Relaxed crystal structures

SnSb4Se8 (F-43m), relaxed in r2SCAN+rVV10:
{"group": "F-43m", "cell": {"a": 11.683}, "sites": [["Sn", "4a", 0, 0, 0], ["Sb", "16e", 0.384, 0.384, 0.384], ["Se", "16e", 0.1251, 0.1251, 0.1251], ["Se", "16e", 0.6194, 0.6194, 0.6194]]}
